Relaxed structures from a DFT study of interstitial H in amorphous In-Ga-Zn oxide (In:Ga:Zn = 5:1:6)

They can include metastable forms and reference structures, such as a clean host or a free molecule. Learned potentials proposed many of the starting structures, and made any amorphous part.

A periodic cell (Ga6HIn30O90Zn36, charge +1), relaxed in r2SCAN:
163
Lattice="12.7649 0 0 0 12.7649 0 0 0 12.7649" pbc="T T T"
Zn 3.212 6.678 0.126
O 2.979 4.38 0.26
Zn 7.189 8.365 0.301
O 7.256 10.461 0.362
Ga 1.878 12.688 0.383
O 8.538 6.931 0.515
Zn 10.276 7.822 0.496
O 9.325 12.563 0.512
O 5.617 2.94 0.605
Zn 5.89 4.88 0.597
O 5.127 6.668 0.667
Zn 3.667 2.679 0.788
Zn 9.047 2.431 0.857
O 0.002 4.861 0.915
O 9.615 4.359 0.994
O 11.072 2.054 1.137
Ga 11.35 3.865 1.514
O 10.076 9.553 1.59
O 5.423 0.001 1.689
O 2.145 6.695 1.736
O 4.093 9.845 1.656
Zn 1.871 4.642 1.828
In 0.133 7.078 1.867
O 0.56 9.269 1.867
O 11.822 12.313 1.973
Zn 6.25 1.986 2.12
In 5.975 10.643 2.118
O 2.106 12.209 2.129
O 8.106 1.598 2.284
O 10.852 6.711 2.275
O 6.753 8.586 2.255
O 6.795 5.45 2.426
In 8.872 5.841 2.36
Ga 5.758 7.042 2.367
Zn 8.748 12.528 2.456
O 3.199 2.402 2.699
In 11.838 10.473 2.836
Zn 8.626 9.21 2.941
In 3.707 0.385 3.043
In 2.508 10.234 2.977
In 11.615 1.226 3.188
O 11.684 3.388 3.288
O 7.741 11.017 3.313
Zn 2.839 6.722 3.568
O 2.096 4.876 3.802
O 6.308 2.792 3.915
O 8.908 4.201 3.898
O 4.777 6.86 3.854
O 8.751 7.48 3.956
O 4.159 11.26 4.045
O 9.726 0.614 4.123
O 0.275 7.232 4.082
Zn 8.405 2.214 4.184
Zn 6.928 4.644 4.22
O 0.782 10.598 4.228
In 10.889 7.435 4.282
O 2.731 8.577 4.373
O 10.849 9.556 4.372
O 0.326 1.055 4.65
Ga 10.562 3.968 4.648
In 2.833 3.047 4.717
Zn 0.893 8.79 5.046
O 3.79 1.099 5.053
Zn 0.618 5.327 5.116
O 11.356 5.513 5.116
Zn 7.35 11.077 5.25
In 4.563 8.338 5.345
Zn 0.597 12.094 5.433
In 5.763 1.816 5.661
O 6.535 9.05 5.823
O 10.643 2.674 5.923
O 7.123 5.725 5.872
Zn 9.891 12.631 5.89
O 1.232 3.494 5.988
In 8.134 7.637 6.038
O 6.236 12.519 5.954
Zn 12.541 2.147 6.119
In 4.173 11.958 6.081
O 7.685 2.56 6.286
O 4.45 3.387 6.326
O 8.937 10.873 6.336
O 10.231 7.841 6.402
O 11.661 11.909 6.424
Zn 5.277 5.199 6.493
O 4.057 6.667 6.5
In 10.937 9.882 6.49
O 2.045 11.876 6.821
O 0.338 9.108 6.917
O 4.124 9.893 6.917
Zn 11.175 6.185 6.97
O 0.342 5.79 7.189
Zn 7.891 4.436 7.29
O 9.698 5.183 7.613
Zn 10.521 3.333 7.772
In 2.158 9.93 7.75
In 6.001 9.382 7.937
O 9.523 0.157 7.955
O 4.16 0.435 8.01
In 8.075 1.586 8.1
O 12.258 2.583 8.133
In 1.105 3.966 8.08
Zn 0.385 7.472 8.106
O 6.113 4.575 8.226
O 8.067 8.878 8.267
Ga 2.286 0.218 8.367
Zn 11.459 12.345 8.359
In 4.308 2.802 8.475
In 3.676 6.591 8.517
O 10.735 10.415 8.617
In 8.634 10.997 8.555
O 2.975 4.636 8.661
O 2.183 8.047 8.713
O 2.142 2.001 8.796
O 9.051 3.122 9.005
O 5.412 7.707 8.955
O 6.447 11.122 8.976
O 6.29 1.812 9.057
O 0.423 12.651 9.171
Zn 5.566 0.021 9.346
O 11.612 7.127 9.322
Zn 10.059 5.831 9.424
O 2.638 11.276 9.444
In 6.377 5.696 9.926
H 3.416 11.181 10.037
O 8.342 6.342 10.133
Zn 8.189 8.25 10.118
In 11.22 9.044 10.085
In 0.233 1.834 10.161
O 0.757 3.872 10.424
O 0.451 9.465 10.497
O 4.387 3.052 10.551
O 4.38 6.022 10.575
Zn 1.757 8.034 10.645
Zn 0.892 11.462 10.628
Zn 9.928 2.907 10.726
O 8.481 11.411 10.698
O 11.073 1.384 10.841
In 2.848 4.45 10.902
Zn 4.904 7.93 10.962
O 10.574 4.825 11.07
O 6.628 8.644 11.238
Zn 6.581 10.663 11.176
In 6.327 2.668 11.272
O 1.655 6.254 11.33
O 6.226 0.542 11.424
O 9.65 8.771 11.383
In 12.517 5.489 11.579
O 4.687 11.204 11.569
Zn 8.232 0.316 11.661
O 6.947 4.674 11.689
O 8.401 2.233 11.793
O 3.262 8.384 11.788
O 0.629 0.666 12.042
Zn 8.803 5.41 11.997
O 11.459 10.988 11.97
O 1.777 10.983 12.355
O 12.133 7.576 12.612
Zn 3.529 10.062 12.622
In 9.371 10.572 12.556
Ga 4.945 12.734 12.597
In 11.38 0.309 12.687
O 3.384 0.919 12.733
In 0.13 9.637 12.655

A periodic cell (Ga6HIn30O90Zn36, charge +1), relaxed in HSE06:
163
Lattice="12.7649 0 0 0 12.7649 0 0 0 12.7649" pbc="T T T"
Zn 3.202 6.662 0.132
O 2.962 4.371 0.254
Zn 7.22 8.367 0.295
O 7.302 10.465 0.357
Ga 1.887 12.667 0.368
O 8.566 6.932 0.505
Zn 10.3 7.826 0.483
O 9.344 12.563 0.502
O 5.611 2.939 0.609
Zn 5.899 4.877 0.597
O 5.108 6.647 0.686
Zn 3.663 2.677 0.792
Zn 9.057 2.428 0.85
O 0.006 4.826 0.943
O 9.631 4.354 0.998
O 11.075 2.048 1.175
Ga 11.348 3.853 1.549
O 10.091 9.56 1.561
O 5.407 0.001 1.7
O 2.131 6.679 1.742
O 4.104 9.884 1.674
Zn 1.874 4.634 1.848
O 0.542 9.267 1.85
In 0.136 7.093 1.875
O 11.78 12.318 2.014
Zn 6.244 1.962 2.115
In 6.001 10.648 2.062
O 2.112 12.208 2.115
O 6.748 8.589 2.227
O 8.101 1.593 2.264
In 8.888 5.84 2.338
O 10.868 6.698 2.277
O 6.815 5.465 2.416
Ga 5.763 7.045 2.364
Zn 8.765 12.532 2.444
O 3.196 2.407 2.711
In 11.856 10.472 2.829
Zn 8.628 9.221 2.886
In 2.529 10.256 2.999
In 3.683 0.394 3.055
In 11.601 1.228 3.221
O 11.68 3.386 3.316
O 7.727 11.018 3.295
Zn 2.849 6.73 3.563
O 2.115 4.88 3.827
O 6.322 2.775 3.918
O 8.925 4.204 3.89
O 4.786 6.888 3.853
O 8.76 7.482 3.892
O 9.709 0.63 4.131
O 0.271 7.234 4.076
O 4.096 11.304 4.08
Zn 8.407 2.22 4.156
Zn 6.941 4.628 4.188
O 0.789 10.603 4.204
In 10.893 7.431 4.268
O 2.741 8.585 4.378
O 10.884 9.541 4.36
O 0.303 1.038 4.663
In 2.851 3.057 4.729
Ga 10.566 3.988 4.669
Zn 0.887 8.802 5.025
O 3.798 1.127 5.054
Zn 0.622 5.333 5.138
O 11.348 5.537 5.139
Zn 7.343 11.111 5.232
In 4.549 8.323 5.373
Zn 0.584 12.076 5.438
In 5.771 1.821 5.665
O 7.119 5.713 5.835
O 6.527 9.003 5.844
O 10.657 2.684 5.926
In 8.102 7.601 5.92
O 6.208 12.529 5.94
Zn 9.878 12.647 5.902
O 1.26 3.482 5.997
Zn 12.555 2.166 6.117
In 4.155 11.98 6.092
O 7.679 2.558 6.304
O 8.915 10.893 6.325
O 4.467 3.373 6.359
O 10.157 7.855 6.351
O 11.638 11.888 6.41
Zn 5.288 5.189 6.525
O 4.067 6.658 6.523
In 10.878 9.883 6.466
O 2.038 11.872 6.829
O 0.366 9.12 6.903
O 4.137 9.898 6.919
Zn 11.153 6.24 6.999
O 0.352 5.772 7.181
Zn 7.906 4.445 7.269
O 9.707 5.166 7.612
In 2.177 9.924 7.739
Zn 10.539 3.333 7.774
In 6.023 9.379 7.947
O 9.493 0.163 7.967
O 4.137 0.425 8.02
In 8.07 1.611 8.118
O 12.281 2.601 8.148
In 1.117 3.966 8.079
Zn 0.432 7.47 8.05
O 6.163 4.611 8.232
O 8.07 8.944 8.334
Zn 11.455 12.321 8.338
Ga 2.263 0.203 8.377
In 4.278 2.767 8.484
In 3.684 6.589 8.531
O 10.723 10.415 8.588
In 8.623 11.015 8.565
O 2.975 4.636 8.668
O 2.199 8.049 8.718
O 2.143 1.988 8.802
O 9.081 3.107 9.016
O 5.4 7.725 8.963
O 6.435 11.129 8.976
O 6.281 1.808 9.054
O 11.537 7.161 9.125
O 0.402 12.658 9.177
Zn 5.56 0.02 9.338
Zn 10.042 5.814 9.429
O 2.597 11.261 9.442
In 6.385 5.696 9.935
In 11.209 9.008 10.001
H 3.369 11.163 10.029
Zn 8.188 8.262 10.146
In 0.236 1.831 10.169
O 8.338 6.352 10.151
O 4.395 3.061 10.54
O 0.782 3.844 10.453
O 0.407 9.432 10.505
O 4.391 6.018 10.567
Zn 1.75 8.025 10.647
Zn 0.825 11.453 10.644
Zn 9.93 2.905 10.74
O 8.481 11.417 10.7
O 11.103 1.417 10.894
In 2.86 4.446 10.9
Zn 4.895 7.933 10.959
O 10.604 4.845 11.074
Zn 6.585 10.664 11.18
In 6.317 2.665 11.281
O 1.643 6.234 11.311
O 6.618 8.645 11.256
O 6.217 0.55 11.439
O 9.701 8.789 11.367
In 12.553 5.411 11.639
O 4.697 11.194 11.61
Zn 8.22 0.316 11.682
O 6.946 4.665 11.684
O 8.39 2.237 11.792
O 3.253 8.369 11.798
O 0.637 0.654 12.046
Zn 8.807 5.411 11.991
O 11.497 11.03 11.99
O 1.76 10.961 12.351
In 9.412 10.589 12.525
O 12.157 7.547 12.622
In 0.104 9.619 12.645
Zn 3.513 10.048 12.634
Ga 4.938 12.737 12.605
In 11.4 0.327 12.719
O 3.381 0.914 12.733

A periodic cell (Ga6HIn30O90Zn36, net moment 1 μB), relaxed in r2SCAN:
163
Lattice="12.7649 0 0 0 12.7649 0 0 0 12.7649" pbc="T T T"
Zn 3.14 6.657 0.214
O 2.971 4.441 0.259
Zn 7.186 8.382 0.311
Ga 1.91 12.739 0.286
O 7.344 10.422 0.427
O 8.532 6.945 0.526
Zn 10.3 7.811 0.494
O 9.368 12.546 0.522
Zn 5.852 4.907 0.603
O 5.608 2.974 0.663
O 5.062 6.689 0.678
Zn 3.663 2.742 0.78
Zn 9.053 2.435 0.854
O 0.01 4.809 0.936
O 9.605 4.373 0.998
O 11.048 2.05 1.159
Ga 11.333 3.859 1.534
O 4.059 9.874 1.496
O 10.062 9.503 1.64
O 5.417 0.079 1.814
O 2.107 6.551 1.841
Zn 1.863 4.512 1.923
In 0.133 7.062 1.881
O 0.557 9.253 1.866
O 2.059 12.203 2.033
O 11.747 12.314 2.028
In 5.918 10.66 2.107
Zn 6.261 1.989 2.155
O 8.117 1.597 2.275
O 10.858 6.683 2.299
O 6.685 8.592 2.277
O 6.78 5.46 2.427
In 8.864 5.848 2.367
Ga 5.719 7.037 2.372
Zn 8.743 12.521 2.454
O 2.976 2.504 2.649
In 11.816 10.437 2.79
In 3.593 0.452 2.946
Zn 8.565 9.199 2.923
In 2.478 10.211 2.855
In 11.568 1.243 3.205
O 11.647 3.407 3.315
O 7.714 11.017 3.303
Zn 2.802 6.688 3.649
O 8.889 4.209 3.919
O 2.058 4.872 3.928
O 4.761 6.813 3.867
O 4.141 11.25 3.889
O 6.333 2.777 3.959
O 8.742 7.475 3.954
O 0.265 7.246 4.114
O 9.68 0.63 4.16
Zn 8.389 2.214 4.188
Zn 6.913 4.648 4.225
O 0.787 10.619 4.163
In 10.888 7.445 4.296
O 2.739 8.592 4.315
O 10.888 9.559 4.397
O 0.286 1.094 4.652
Ga 10.543 3.993 4.683
In 2.771 3.041 4.765
O 3.784 1.125 4.916
Zn 0.9 8.838 5.014
Zn 0.594 5.344 5.208
O 11.336 5.531 5.177
Zn 7.361 11.073 5.235
In 4.556 8.328 5.316
Zn 0.551 12.102 5.366
In 5.72 1.788 5.696
O 6.546 9.019 5.797
O 7.108 5.706 5.896
In 4.11 11.932 5.9
O 6.182 12.468 5.919
Zn 9.869 12.654 5.925
O 10.601 2.69 5.952
In 8.133 7.611 6.038
O 1.193 3.464 6.068
Zn 12.495 2.133 6.164
O 4.42 3.393 6.309
O 8.926 10.883 6.348
O 7.615 2.538 6.381
O 10.211 7.859 6.405
O 11.648 11.937 6.432
Zn 5.256 5.186 6.474
O 4.015 6.644 6.45
In 10.945 9.899 6.502
O 2.053 11.935 6.651
O 4.142 9.893 6.83
O 0.366 9.146 6.898
Zn 11.157 6.227 7.036
Zn 7.86 4.415 7.331
O 0.334 5.8 7.253
O 9.663 5.202 7.641
O 4.164 0.619 7.715
In 2.184 9.999 7.733
Zn 10.492 3.354 7.8
In 6.002 9.38 7.889
O 9.499 0.166 7.981
In 1.073 3.947 8.146
Zn 0.38 7.532 8.108
In 8.04 1.578 8.193
O 12.215 2.567 8.173
Ga 2.313 0.217 8.267
O 6.053 4.551 8.255
O 8.06 8.892 8.283
Zn 11.453 12.36 8.388
In 4.307 2.826 8.485
In 3.658 6.588 8.464
O 10.735 10.432 8.626
In 8.643 10.991 8.57
O 2.967 4.644 8.684
O 2.213 8.064 8.686
O 2.167 1.98 8.82
O 5.468 7.636 8.838
Zn 5.447 12.665 8.933
O 9.017 3.139 9.037
O 6.433 11.088 8.991
O 6.233 1.679 9.148
O 11.537 7.216 9.248
O 2.772 11.377 9.191
O 0.409 12.651 9.179
Zn 10.033 5.89 9.449
In 6.313 5.685 9.959
Zn 8.18 8.251 10.126
In 11.241 9.115 10.147
In 0.24 1.774 10.203
O 8.291 6.337 10.152
O 0.742 3.824 10.44
O 0.501 9.449 10.389
Zn 1.211 11.334 10.379
O 4.452 3.182 10.553
O 4.318 6.207 10.62
Zn 1.805 7.979 10.596
Zn 9.975 2.906 10.728
O 8.512 11.413 10.711
Zn 4.888 8.075 10.77
H 3.84 9.32 10.752
O 11.052 1.329 10.856
In 2.832 4.466 10.907
O 10.564 4.838 11.065
O 1.618 6.199 11.222
O 6.614 8.671 11.241
Zn 6.659 10.725 11.234
In 6.337 2.637 11.32
O 9.64 8.76 11.386
In 12.507 5.453 11.625
Zn 8.313 0.337 11.688
O 6.357 0.577 11.677
O 6.91 4.678 11.71
O 8.44 2.278 11.787
O 4.875 11.195 11.879
Zn 8.777 5.407 12.006
O 11.535 10.872 12.086
O 0.62 0.891 12.184
O 1.881 11.097 12.191
O 2.403 8.436 12.411
Zn 3.585 9.937 12.38
O 12.139 7.525 12.609
In 0.399 9.557 12.589
In 9.434 10.55 12.596
Ga 5.003 0.036 12.725
In 11.43 0.269 12.72
O 3.437 0.977 12.751

A periodic cell (Ga6HIn30O90Zn36, net moment 1 μB), relaxed in HSE06:
163
Lattice="12.7649 0 0 0 12.7649 0 0 0 12.7649" pbc="T T T"
Zn 3.191 6.658 0.135
O 2.956 4.361 0.262
Zn 7.214 8.366 0.304
O 7.288 10.462 0.363
Ga 1.875 12.668 0.377
O 8.556 6.925 0.512
Zn 10.291 7.82 0.493
O 9.336 12.558 0.516
O 5.607 2.932 0.615
Zn 5.889 4.872 0.598
O 5.098 6.642 0.691
Zn 3.657 2.667 0.799
Zn 9.046 2.423 0.864
O 12.764 4.818 0.945
O 9.621 4.349 1.007
O 11.062 2.044 1.181
Ga 11.34 3.849 1.553
O 10.084 9.554 1.567
O 4.094 9.879 1.673
O 5.399 12.759 1.706
O 2.126 6.67 1.75
Zn 1.865 4.623 1.853
In 0.132 7.087 1.881
O 0.54 9.263 1.856
O 11.787 12.313 2.015
Zn 6.233 1.949 2.122
In 5.991 10.64 2.078
O 2.105 12.202 2.122
O 6.742 8.582 2.235
O 8.092 1.585 2.277
In 8.879 5.835 2.348
O 10.862 6.693 2.282
O 6.805 5.455 2.417
Ga 5.755 7.037 2.369
Zn 8.756 12.523 2.459
O 3.183 2.398 2.715
In 11.849 10.467 2.836
Zn 8.627 9.219 2.906
In 2.52 10.246 3.002
In 3.677 0.386 3.062
In 11.598 1.22 3.225
O 11.676 3.38 3.319
O 7.722 11.01 3.307
Zn 2.843 6.718 3.573
O 2.104 4.87 3.834
O 6.303 2.764 3.921
O 8.915 4.192 3.895
O 4.78 6.877 3.859
O 8.755 7.471 3.898
O 9.71 0.621 4.135
O 0.264 7.229 4.082
O 4.094 11.291 4.08
Zn 8.396 2.208 4.172
Zn 6.925 4.615 4.189
O 0.781 10.595 4.213
In 10.887 7.427 4.275
O 2.735 8.576 4.378
O 10.861 9.541 4.36
O 0.304 1.034 4.666
In 2.842 3.048 4.737
Ga 10.557 3.977 4.671
Zn 0.887 8.793 5.037
O 3.785 1.113 5.061
Zn 0.614 5.325 5.143
O 11.341 5.526 5.138
Zn 7.325 11.075 5.251
In 4.546 8.32 5.375
Zn 0.582 12.071 5.445
In 5.76 1.81 5.671
O 7.108 5.698 5.834
O 6.525 9.015 5.841
O 10.653 2.676 5.931
In 8.096 7.592 5.933
Zn 9.871 12.636 5.908
O 1.25 3.475 6.007
O 6.202 12.518 5.952
Zn 12.549 2.154 6.125
In 4.151 11.966 6.097
O 7.676 2.549 6.301
O 8.914 10.887 6.335
O 4.455 3.365 6.358
O 10.162 7.846 6.359
O 11.637 11.886 6.416
Zn 5.277 5.181 6.519
O 4.057 6.652 6.523
In 10.879 9.876 6.474
O 2.032 11.871 6.839
O 0.352 9.113 6.911
O 4.129 9.891 6.927
Zn 11.145 6.227 6.998
O 0.342 5.765 7.185
Zn 7.896 4.436 7.266
O 9.701 5.154 7.617
In 2.169 9.916 7.746
Zn 10.53 3.32 7.78
O 9.497 0.16 7.974
O 4.133 0.425 8.03
In 6.018 9.373 7.952
In 8.06 1.598 8.118
In 1.105 3.959 8.089
Zn 0.418 7.462 8.059
O 12.272 2.588 8.156
O 6.149 4.598 8.233
O 8.066 8.941 8.344
Zn 11.451 12.319 8.346
Ga 2.26 0.199 8.388
In 4.274 2.763 8.49
In 3.676 6.581 8.533
O 10.722 10.411 8.599
In 8.62 11.012 8.573
O 2.968 4.627 8.673
O 2.188 8.036 8.726
O 2.132 1.982 8.817
O 9.069 3.095 9.02
O 5.4 7.71 8.966
O 6.426 11.119 8.997
O 6.277 1.806 9.069
O 11.54 7.142 9.155
O 0.399 12.649 9.191
Zn 5.555 0.016 9.345
Zn 10.035 5.804 9.433
O 2.598 11.255 9.452
In 6.378 5.692 9.931
In 11.2 8.997 10.007
H 3.373 11.161 10.039
In 0.231 1.825 10.181
O 8.333 6.346 10.155
Zn 8.183 8.257 10.156
O 0.77 3.845 10.455
O 0.4 9.423 10.515
O 4.385 3.052 10.55
O 4.383 6.01 10.573
Zn 0.825 11.433 10.64
Zn 9.92 2.897 10.745
Zn 1.742 8.014 10.653
O 8.479 11.414 10.711
O 11.093 1.407 10.897
In 2.851 4.44 10.907
Zn 4.888 7.923 10.964
O 10.591 4.832 11.082
Zn 6.576 10.657 11.181
In 6.311 2.659 11.284
O 1.641 6.227 11.33
O 6.61 8.638 11.264
O 9.693 8.783 11.379
O 6.213 0.545 11.451
In 12.539 5.414 11.64
O 4.684 11.192 11.607
Zn 8.214 0.311 11.693
O 6.936 4.661 11.685
O 8.384 2.234 11.805
O 3.246 8.367 11.801
Zn 8.797 5.405 11.996
O 11.488 11.029 11.996
O 0.627 0.68 12.072
O 1.747 10.966 12.354
In 9.402 10.585 12.535
O 12.149 7.54 12.629
Zn 3.501 10.048 12.635
Ga 4.931 12.728 12.611
In 11.391 0.323 12.725
O 3.374 0.907 12.736
In 0.092 9.616 12.653

A periodic cell (Ga6HIn30O90Zn36, charge -1), relaxed in r2SCAN:
163
Lattice="12.7649 0 0 0 12.7649 0 0 0 12.7649" pbc="T T T"
O 3.419 0.969 0.02
Zn 3.256 6.736 0.212
O 3.035 4.487 0.258
Zn 7.076 8.306 0.278
Ga 1.872 0.004 0.357
O 7.267 10.377 0.396
O 8.507 6.929 0.529
Zn 10.258 7.818 0.506
Zn 5.901 4.925 0.588
O 9.329 12.55 0.555
O 5.631 3.003 0.667
O 5.184 6.727 0.687
Zn 3.683 2.756 0.775
Zn 9.034 2.448 0.879
O 0.01 4.851 0.931
O 9.614 4.38 1.008
O 11.04 2.056 1.159
Ga 11.346 3.865 1.525
O 10.059 9.531 1.639
O 4.074 9.824 1.65
O 5.425 0.048 1.804
O 2.134 6.687 1.781
O 0.567 9.288 1.838
Zn 1.886 4.629 1.853
In 0.125 7.098 1.878
O 11.795 12.306 1.994
Zn 6.256 1.986 2.15
In 5.941 10.639 2.138
O 2.084 12.216 2.088
O 8.116 1.605 2.309
O 10.841 6.717 2.294
O 6.737 8.584 2.292
In 8.863 5.847 2.385
Ga 5.773 7.037 2.418
O 6.794 5.439 2.458
Zn 8.715 12.519 2.491
O 3.091 2.494 2.666
In 11.809 10.451 2.826
In 3.642 0.453 2.995
Zn 8.58 9.188 2.963
In 2.491 10.241 2.957
In 11.571 1.227 3.193
O 11.673 3.396 3.299
O 7.71 11.006 3.342
Zn 2.814 6.726 3.629
O 2.06 4.899 3.842
O 8.899 4.182 3.916
O 4.765 6.841 3.871
O 6.313 2.765 3.96
O 8.721 7.461 4.008
O 4.13 11.287 3.964
O 0.242 7.261 4.094
O 9.701 0.6 4.158
Zn 8.385 2.189 4.235
Zn 6.916 4.617 4.246
O 0.756 10.602 4.196
In 10.855 7.442 4.312
O 2.725 8.594 4.363
O 10.851 9.556 4.403
O 0.272 1.061 4.647
In 2.851 3.1 4.743
Ga 10.555 3.97 4.661
O 3.773 1.133 4.975
O 11.343 5.518 5.133
Zn 0.894 8.814 5.054
Zn 0.607 5.336 5.164
Zn 7.297 10.985 5.304
In 4.547 8.295 5.384
Zn 0.543 12.093 5.409
In 5.717 1.787 5.705
O 10.634 2.676 5.934
O 7.127 5.659 5.903
O 6.516 9.038 5.87
O 6.188 12.475 5.938
Zn 9.858 12.617 5.928
O 1.23 3.484 6.018
In 4.119 11.932 5.971
Zn 12.537 2.144 6.138
In 8.072 7.611 6.152
O 7.668 2.465 6.34
O 4.441 3.416 6.308
O 3.849 6.558 6.366
O 10.196 7.834 6.438
O 8.925 10.857 6.352
In 10.928 9.879 6.518
O 11.639 11.914 6.46
Zn 5.292 5.249 6.583
O 2.035 11.924 6.689
O 4.108 9.872 6.839
O 0.337 9.135 6.92
Zn 11.149 6.18 6.992
O 0.314 5.774 7.215
Zn 7.889 4.348 7.3
O 9.685 5.155 7.637
O 4.148 0.593 7.772
Zn 10.511 3.301 7.792
In 2.188 9.98 7.763
O 9.495 0.14 7.989
O 12.258 2.576 8.15
In 1.118 3.949 8.115
Zn 0.376 7.487 8.086
In 5.89 9.236 8.101
In 8.019 1.538 8.199
Ga 2.292 0.208 8.297
O 6.119 4.341 8.264
O 5.809 7.129 8.251
O 8.041 8.882 8.318
In 3.704 6.635 8.424
Zn 11.436 12.345 8.417
In 4.339 2.827 8.497
O 10.715 10.408 8.642
In 8.604 10.971 8.566
O 2.989 4.662 8.67
O 2.169 8.033 8.678
O 2.152 1.978 8.827
O 9.038 3.088 9.02
O 6.452 11.081 8.957
Zn 5.418 12.625 9.002
O 6.236 1.628 9.181
O 2.73 11.37 9.232
O 0.386 12.651 9.221
O 11.597 7.162 9.312
Zn 10.076 5.846 9.435
H 4.47 9.143 9.452
In 6.378 5.712 9.831
In 11.222 9.068 10.123
In 0.268 1.807 10.205
O 8.365 6.321 10.156
Zn 8.198 8.229 10.151
O 0.775 3.868 10.432
Zn 1.206 11.343 10.431
O 4.396 6.246 10.457
O 0.476 9.451 10.495
O 4.413 3.155 10.576
Zn 1.793 8.018 10.613
Zn 9.968 2.912 10.731
O 8.468 11.417 10.729
O 11.075 1.359 10.841
Zn 4.742 8.194 10.814
In 2.879 4.554 10.887
O 10.588 4.825 11.078
O 6.571 8.612 11.178
Zn 6.596 10.688 11.204
In 6.332 2.67 11.309
O 1.634 6.261 11.312
O 9.646 8.759 11.409
In 12.524 5.476 11.597
Zn 8.272 0.345 11.711
O 6.352 0.637 11.729
O 6.899 4.705 11.651
O 8.452 2.294 11.803
O 4.809 11.229 11.773
O 3.161 8.401 11.915
Zn 8.771 5.408 11.995
O 11.416 10.961 12.024
O 0.608 0.904 12.205
O 1.769 11.082 12.293
O 12.127 7.586 12.625
In 0.168 9.676 12.626
Zn 3.512 10.13 12.609
In 9.347 10.556 12.6
Ga 4.989 0.018 12.703
In 11.386 0.301 12.701

A periodic cell (Ga6HIn30O90Zn36, charge -1), relaxed in HSE06:
163
Lattice="12.7649 0 0 0 12.7649 0 0 0 12.7649" pbc="T T T"
O 3.411 0.96 0.004
O 3.003 4.464 0.246
Zn 3.239 6.712 0.208
Zn 7.121 8.308 0.267
Ga 1.876 12.749 0.346
O 7.322 10.375 0.388
O 8.538 6.926 0.517
Zn 10.281 7.826 0.497
O 9.332 12.556 0.544
Zn 5.906 4.916 0.591
O 5.62 2.996 0.668
O 5.154 6.693 0.709
Zn 3.671 2.745 0.777
Zn 9.04 2.439 0.874
O 0.005 4.818 0.948
O 9.621 4.373 1.017
O 11.039 2.051 1.193
Ga 11.338 3.855 1.553
O 10.071 9.537 1.616
O 4.081 9.854 1.688
O 5.406 0.047 1.809
O 2.116 6.67 1.78
O 0.549 9.296 1.827
Zn 1.878 4.621 1.866
In 0.126 7.12 1.885
O 11.75 12.312 2.034
In 5.97 10.64 2.063
O 2.092 12.219 2.077
Zn 6.247 1.978 2.153
O 8.105 1.603 2.298
O 10.852 6.707 2.298
O 6.736 8.583 2.251
In 8.877 5.851 2.368
Ga 5.772 7.041 2.411
O 6.814 5.46 2.454
Zn 8.723 12.524 2.482
O 3.099 2.492 2.678
In 11.819 10.454 2.822
Zn 8.578 9.198 2.915
In 3.626 0.456 3.011
In 2.502 10.265 2.984
In 11.556 1.228 3.224
O 11.667 3.394 3.32
O 7.689 11.006 3.321
Zn 2.824 6.736 3.615
O 8.915 4.196 3.915
O 2.08 4.902 3.86
O 4.773 6.874 3.871
O 6.325 2.772 3.962
O 8.728 7.473 3.967
O 4.059 11.333 4.009
O 0.237 7.265 4.084
O 9.685 0.615 4.164
Zn 8.388 2.204 4.211
Zn 6.935 4.626 4.232
O 0.757 10.61 4.182
In 10.857 7.44 4.3
O 2.728 8.6 4.366
O 10.885 9.544 4.395
O 0.251 1.045 4.659
Ga 10.561 3.992 4.677
In 2.873 3.113 4.752
O 3.789 1.167 4.976
Zn 0.885 8.825 5.036
O 11.343 5.54 5.15
Zn 0.615 5.338 5.179
Zn 7.277 11.001 5.29
In 4.531 8.297 5.4
Zn 0.539 12.08 5.421
In 5.732 1.799 5.697
O 10.649 2.69 5.933
O 7.13 5.675 5.891
O 6.505 9.02 5.872
O 6.168 12.491 5.93
Zn 9.845 12.616 5.931
O 1.26 3.474 6.023
In 4.104 11.964 5.992
Zn 12.552 2.163 6.133
In 8.058 7.613 6.067
O 7.666 2.474 6.348
O 4.463 3.412 6.325
O 8.907 10.862 6.337
O 3.87 6.57 6.392
O 10.15 7.849 6.398
In 10.892 9.878 6.498
O 11.619 11.893 6.45
Zn 5.306 5.257 6.609
O 2.032 11.931 6.706
O 4.114 9.881 6.843
O 0.362 9.142 6.911
Zn 11.137 6.222 7.014
O 0.327 5.756 7.209
Zn 7.899 4.365 7.29
O 9.697 5.143 7.636
O 4.136 0.585 7.793
Zn 10.534 3.305 7.789
In 2.204 9.978 7.759
O 9.467 0.132 7.993
Zn 0.423 7.479 8.04
In 1.134 3.939 8.113
In 5.899 9.23 8.109
In 8.031 1.563 8.196
O 12.281 2.591 8.158
Ga 2.283 0.2 8.318
O 6.141 4.356 8.271
O 5.796 7.135 8.292
O 8.033 8.91 8.344
In 3.707 6.635 8.443
Zn 11.431 12.318 8.401
In 4.343 2.824 8.495
O 10.701 10.398 8.617
In 8.591 10.973 8.565
O 2.99 4.661 8.672
O 2.184 8.036 8.691
O 2.154 1.968 8.84
O 9.072 3.076 9.023
O 6.446 11.083 8.951
Zn 5.445 12.642 8.991
O 6.25 1.641 9.161
O 11.541 7.176 9.154
O 2.686 11.353 9.24
O 0.364 12.656 9.229
Zn 10.062 5.819 9.441
H 4.474 9.149 9.45
In 6.375 5.706 9.84
In 11.214 9.021 10.044
In 0.268 1.8 10.214
O 8.357 6.318 10.162
Zn 8.197 8.226 10.157
Zn 1.161 11.326 10.435
O 0.794 3.84 10.452
O 4.395 6.231 10.464
O 0.43 9.425 10.506
O 4.424 3.161 10.559
Zn 1.781 8.011 10.624
Zn 9.962 2.905 10.744
O 8.465 11.417 10.723
Zn 4.746 8.179 10.825
O 11.097 1.388 10.888
In 2.881 4.54 10.881
O 10.613 4.835 11.085
O 6.573 8.607 11.19
Zn 6.601 10.677 11.203
In 6.323 2.669 11.316
O 1.617 6.238 11.286
O 9.687 8.774 11.383
O 6.897 4.696 11.65
In 12.554 5.401 11.643
Zn 8.248 0.338 11.723
O 6.323 0.638 11.705
O 8.433 2.291 11.804
O 3.157 8.386 11.918
O 4.837 11.191 11.86
Zn 8.771 5.405 11.99
O 11.436 11.006 12.058
O 0.611 0.89 12.211
O 1.753 11.06 12.293
O 12.146 7.571 12.638
In 0.134 9.671 12.622
Zn 3.488 10.107 12.641
In 9.385 10.573 12.569
Ga 4.979 0.021 12.708
In 11.396 0.318 12.729
